Relaxed point defects in LiAg2GaF6 (P21/c)

Each is one defect in a periodic cell, named by the atoms that it adds and removes. Nearby atoms may have rearranged, and its site needn't be the most stable one. Unless it was free, the lattice is the bulk crystal's, which may come from another functional.

Pd in place of one Ag atom (Ag15F48Ga8Li8Pd, charge +2, atomic moments summing to 1 μB), loosely relaxed in r2SCAN:
80
Lattice="-5.5051 5.4887 -7.686 -5.5051 -5.4887 -7.686 -5.5061 5.4887 7.6977" pbc="T T T"
F -10.56 0.003 -13.447
Li -8.256 2.74 -11.511
F -9.929 1.435 -11.172
F -9.666 -1.185 -11.132
F -13.245 2.375 -9.579
Ag -10.863 2.987 -9.598
F -7.924 -2.751 -9.543
Ag -8.329 0.121 -9.548
F -8.056 2.721 -9.546
F -14.866 4.129 -8.083
F -9.538 -1.272 -7.978
F -9.778 1.549 -7.857
F -9.469 4.251 -7.874
Ga -8.292 -2.697 -7.683
Ga -8.303 2.764 -7.661
F -7.065 1.342 -7.485
F -12.263 3.874 -7.546
F -6.824 3.982 -7.482
F -6.89 -1.462 -7.363
Ag -8.26 5.423 -5.907
Ag -5.463 -2.804 -5.828
Ag -8.265 0.003 -5.807
Ag -11.028 2.561 -5.781
Ag -5.52 2.645 -5.837
F -8.613 2.812 -5.793
Ag -13.695 5.389 -5.809
F -10.668 -0.043 -5.661
F -5.166 0.116 -5.745
F -10.634 5.559 -5.548
F -6.911 6.788 -4.369
F -6.74 4.052 -4.289
F -6.604 -1.454 -4.1
F -6.991 1.188 -4.083
F -12.092 3.855 -4.065
Li -8.171 -2.434 -4.05
F -12.549 6.597 -3.981
Ga -5.473 0.059 -3.874
Ga -5.546 5.476 -3.936
Ga -10.994 -0.014 -3.793
Li -8.197 2.711 -3.84
Li -2.759 2.707 -3.815
F -3.969 -1.122 -3.692
Ga -11.12 5.406 -3.745
F -9.879 1.528 -3.617
F -4.33 1.539 -3.618
F -9.479 -1.161 -3.517
F -9.344 4.494 -3.38
F -9.945 6.966 -3.282
Pd -8.351 6.06 -2.511
F -6.438 5.424 -2.129
F -5.78 -0.022 -1.994
Ag -8.216 0.148 -1.919
Ag -2.767 0.133 -1.914
F -7.899 2.656 -1.868
Ag -5.508 2.843 -1.887
F -11.418 5.296 -1.909
Ag -10.997 2.758 -1.797
Ag -11.137 8.423 -1.763
F -9.692 7.02 -0.272
F -9.646 1.475 -0.204
F -4.185 1.521 -0.211
F -9.494 4.134 -0.183
Li -10.981 0.041 0.011
Li -5.499 0.038 -0.007
Ga -8.234 2.743 0.001
Li -10.963 5.455 0.006
Li -5.577 5.453 0.113
Ga -8.232 8.174 0.062
F -7.007 1.28 0.266
F -1.513 1.376 0.259
F -6.795 3.939 0.26
F -7.084 6.72 0.408
F -8.547 2.735 1.902
F -3.193 2.821 1.872
F -8.603 8.38 1.902
Ag -5.585 2.631 1.956
Ag -8.247 5.311 1.962
F -7.028 6.578 3.621
F -6.608 3.931 3.725
F -5.819 5.503 5.761
